Relaxed structures: Ag2Ga2S3Te

In Ag2Ga2S3Te, one Ga atom in 8 was replaced by Ge, Sn or Pb. All runs used one cell of 32 atoms, in which the atoms and the lattice relaxed.

Ag2Ga2S3Te (C2), relaxed in r2SCAN:
{"group": "C2", "cell": {"a": 12.122, "b": 5.799, "c": 6.045, "beta": 117.55}, "sites": [["Ag", "4c", 0.1428, 0.0018, 0.8734], ["Ga", "4c", 0.1292, 0.4578, 0.3928], ["S", "2b", 0, 0.2484, 0.5], ["S", "4c", 0.2492, 0.7144, 0.7034], ["Te", "2a", 0, 0.705, 0]]}

Ag2Ga2S3Te (C2), relaxed in PBEsol:
{"group": "C2", "cell": {"a": 12.179, "b": 5.716, "c": 5.917, "beta": 117.18}, "sites": [["Ag", "4c", 0.1419, 0.9997, 0.8691], ["Ga", "4c", 0.1292, 0.4581, 0.3932], ["S", "2b", 0, 0.2431, 0.5], ["S", "4c", 0.2497, 0.215, 0.2874], ["Te", "2a", 0, 0.7128, 0]]}

Ag2Ga2S3Te (C2), relaxed in HSEsol:
{"group": "C2", "cell": {"a": 12.082, "b": 5.737, "c": 5.949, "beta": 117.39}, "sites": [["Ag", "4c", 0.1407, 0.9994, 0.8694], ["Ga", "4c", 0.1296, 0.4586, 0.3934], ["S", "2b", 0, 0.2488, 0.5], ["S", "4c", 0.2499, 0.2147, 0.2929], ["Te", "2a", 0, 0.7071, 0]]}

Ge substituting for Ga in Ag2Ga2S3Te (C2), 1 in 8, relaxed in r2SCAN:
32
Lattice="-2.7525 5.8419 5.3896 -2.7635 -5.8059 5.3446 12.2291 0.0122 -0.0922" pbc="T T T"
Ag 10.155 0.04 0.644
S 2.23 1.258 1.596
Ge 6.642 -0.287 2.115
S 10.836 1.526 2.604
S 4.616 -1.501 2.66
Ga 9.01 -3.191 3.136
Ga 8.999 2.778 3.22
Ga 2.778 -0.261 3.255
S 1.034 -1.664 3.788
S 7.257 1.382 3.769
Ag 5.456 -2.907 4.627
Ag 5.447 2.937 4.6
Ag -0.724 0.034 4.663
Te 9.441 -1.705 5.223
Te 3.362 -4.625 5.278
Te 3.339 1.229 5.303
Te -2.707 4.191 5.413
Ag 1.278 -2.941 6.032
Ag 7.389 0.04 5.964
Ag 1.256 2.947 6.021
S 5.694 4.108 6.824
S 5.599 -1.599 6.865
S -0.531 1.288 6.912
Ga -2.268 -3.115 7.437
Ga 3.851 -0.193 7.404
Ga -2.264 2.698 7.485
S 1.976 -1.413 7.969
S -4.097 1.436 8.062
Ga 0.102 -0.211 8.548
S -1.632 -1.625 9.089
S 4.476 1.287 9.069
Ag -3.346 0.046 10.07

Ge substituting for Ga in Ag2Ga2S3Te (C2), 1 in 8, relaxed in PBEsol:
32
Lattice="-2.7142 5.7573 5.2655 -2.7217 -5.7207 5.2221 12.2825 0.0077 0.0286" pbc="T T T"
Ag 10.202 0.031 0.748
S 2.267 1.24 1.54
Ge 6.695 -0.292 2.147
S 4.67 -1.504 2.66
S 10.909 1.468 2.664
Ga 9.086 -3.144 3.163
Ga 2.822 -0.258 3.223
Ga 9.069 2.733 3.245
S 1.063 -1.639 3.782
S 7.306 1.359 3.811
Ag 5.503 2.889 4.54
Ag 5.527 -2.873 4.576
Ag -0.673 0.023 4.554
Te 3.435 -4.518 5.225
Te 9.537 -1.639 5.222
Te 3.408 1.255 5.239
Te -2.68 4.17 5.292
Ag 7.481 0.026 5.94
Ag 1.345 -2.917 5.955
Ag 1.323 2.888 5.952
S 5.707 -1.574 6.749
S -0.452 1.271 6.739
S 5.803 4.055 6.708
Ga -2.204 -3.068 7.285
Ga 3.943 -0.19 7.311
Ga -2.203 2.657 7.332
S 2.062 -1.421 7.838
S -4.039 1.382 7.873
Ga 0.187 -0.206 8.4
S -1.563 -1.6 8.963
S 4.571 1.275 8.997
Ag -3.277 0.026 9.831

Sn substituting for Ga in Ag2Ga2S3Te (C2), 1 in 8, relaxed in r2SCAN:
32
Lattice="-2.758 5.8622 5.3773 -2.7854 -5.8153 5.3119 12.3835 0.0301 -0.0451" pbc="T T T"
Ag 10.353 0.095 0.67
S 2.255 1.278 1.625
Sn 6.729 -0.371 2.261
S 10.987 1.6 2.632
S 4.485 -1.623 2.672
Ga 9.179 -3.212 3.133
Ga 2.746 -0.281 3.274
Ga 9.17 2.88 3.268
S 0.98 -1.65 3.809
S 7.436 1.522 3.887
Ag -0.791 0.066 4.632
Ag 5.487 2.978 4.552
Ag 5.542 -2.93 4.66
Te 9.558 -1.696 5.217
Te 3.403 -4.629 5.259
Te 3.412 1.246 5.273
Te -2.648 4.257 5.414
Ag 1.31 -2.965 6.024
Ag 7.532 0.058 6.011
Ag 1.261 2.877 5.96
S 5.947 4.085 6.777
S 5.7 -1.552 6.855
S -0.554 1.289 6.888
Ga -2.267 -3.095 7.395
Ga 3.933 -0.155 7.389
Ga -2.268 2.726 7.475
S 2.029 -1.366 7.917
S -4.075 1.427 8.054
Ga 0.134 -0.192 8.515
S -1.6 -1.616 9.047
S 4.582 1.337 9.043
Ag -3.27 0.068 10.066

Sn substituting for Ga in Ag2Ga2S3Te (C2), 1 in 8, relaxed in PBEsol:
32
Lattice="-2.7188 5.7778 5.2596 -2.7406 -5.7282 5.1947 12.4196 0.023 0.0719" pbc="T T T"
Ag 10.384 0.085 0.761
S 2.295 1.265 1.574
Sn 6.768 -0.389 2.306
S 4.527 -1.636 2.675
S 11.042 1.532 2.688
Ga 9.237 -3.164 3.162
Ga 2.79 -0.274 3.245
Ga 9.225 2.825 3.289
S 1.009 -1.621 3.802
S 7.466 1.498 3.927
Ag -0.737 0.056 4.533
Ag 5.542 2.943 4.505
Ag 5.604 -2.889 4.616
Te 3.478 -4.532 5.215
Te 9.634 -1.63 5.218
Te 3.48 1.272 5.212
Te -2.622 4.231 5.295
Ag 1.381 -2.94 5.937
Ag 1.324 2.815 5.89
Ag 7.61 0.054 5.991
S 5.801 -1.528 6.745
S -0.478 1.269 6.726
S 6.043 4.039 6.671
Ga -2.204 -3.045 7.249
Ga 4.015 -0.155 7.301
Ga -2.205 2.688 7.33
S 2.107 -1.38 7.786
S -4.016 1.378 7.877
Ga 0.217 -0.191 8.38
S -1.538 -1.59 8.93
S 4.663 1.325 8.975
Ag -3.206 0.056 9.843

Pb substituting for Ga in Ag2Ga2S3Te (C2), 1 in 8, spin-polarized, relaxed in r2SCAN:
32
Lattice="-2.7602 5.8477 5.3738 -2.7881 -5.8152 5.3241 12.446 0.0299 -0.0177" pbc="T T T"
Ag 10.442 0.109 0.658
S 2.268 1.276 1.661
Pb 6.739 -0.385 2.306
S 11.046 1.606 2.646
S 4.392 -1.706 2.673
Ga 9.257 -3.224 3.156
Ga 2.736 -0.308 3.303
Ga 9.237 2.885 3.298
S 0.944 -1.645 3.828
S 7.533 1.565 4.003
Ag -0.831 0.076 4.619
Ag 5.526 3 4.571
Ag 5.563 -2.892 4.661
Te 3.425 -4.599 5.235
Te 9.615 -1.713 5.253
Te 3.468 1.228 5.279
Te -2.616 4.255 5.417
Ag 1.27 2.804 5.925
Ag 1.319 -2.983 6.024
Ag 7.596 0.033 6.071
S 6.095 4.061 6.803
S 5.739 -1.561 6.89
S -0.566 1.264 6.881
Ga -2.264 -3.095 7.411
Ga 3.964 -0.161 7.414
Ga -2.272 2.71 7.484
S 2.052 -1.376 7.926
S -4.056 1.39 8.087
Ga 0.152 -0.197 8.517
S -1.583 -1.624 9.062
S 4.62 1.344 9.059
Ag -3.218 0.074 10.116

Pb substituting for Ga in Ag2Ga2S3Te (C2), 1 in 8, spin-polarized, relaxed in PBEsol:
32
Lattice="-2.7202 5.7679 5.254 -2.7427 -5.7249 5.1961 12.4803 0.0231 0.0998" pbc="T T T"
Ag 10.474 0.099 0.75
S 2.31 1.268 1.613
Pb 6.774 -0.432 2.398
S 4.411 -1.737 2.655
S 11.102 1.544 2.697
Ga 9.312 -3.171 3.173
Ga 2.78 -0.306 3.269
Ga 9.293 2.841 3.31
S 0.967 -1.611 3.822
S 7.56 1.562 4.03
Ag -0.772 0.081 4.523
Ag 5.589 2.986 4.519
Ag 5.612 -2.85 4.6
Te 3.518 -4.528 5.215
Te 9.688 -1.637 5.239
Te 3.545 1.258 5.201
Te -2.585 4.237 5.292
Ag 1.328 2.723 5.829
Ag 1.403 -2.969 5.919
Ag 7.674 0.048 6.034
S -0.493 1.247 6.728
S 6.182 4.027 6.69
S 5.843 -1.521 6.76
Ga -2.199 -3.035 7.25
Ga 4.046 -0.152 7.315
Ga -2.209 2.682 7.338
S 2.13 -1.384 7.774
S -3.998 1.351 7.901
Ga 0.243 -0.191 8.387
S -1.524 -1.59 8.933
S 4.697 1.344 8.981
Ag -3.152 0.077 9.884

Pb substituting for Ga in Ag2Ga2S3Te (C2), 1 in 8, spin-polarized, relaxed in HSEsol:
32
Lattice="-2.7264 5.7899 5.2948 -2.7552 -5.7563 5.2435 12.3704 0.0306 0.021" pbc="T T T"
Ag 10.399 0.127 0.683
S 2.269 1.266 1.611
Pb 6.715 -0.382 2.26
S 10.995 1.584 2.649
S 4.402 -1.669 2.662
Ga 9.204 -3.174 3.142
Ga 2.736 -0.285 3.257
Ga 9.185 2.848 3.271
S 0.967 -1.626 3.79
S 7.493 1.517 3.951
Ag -0.817 0.045 4.542
Ag 5.498 2.916 4.53
Ag 5.526 -2.879 4.616
Te 3.398 -4.532 5.178
Te 9.563 -1.682 5.22
Te 3.446 1.226 5.229
Te -2.612 4.201 5.338
Ag 1.293 2.793 5.878
Ag 1.338 -2.916 5.983
Ag 7.579 0.047 6.031
S 6.087 4.038 6.711
S 5.733 -1.537 6.8
S -0.532 1.253 6.772
Ga -2.22 -3.065 7.305
Ga 3.967 -0.158 7.335
Ga -2.226 2.68 7.384
S 2.074 -1.362 7.857
S -4.012 1.385 7.973
Ga 0.176 -0.19 8.405
S -1.543 -1.611 8.951
S 4.616 1.345 8.963
Ag -3.216 0.028 9.944
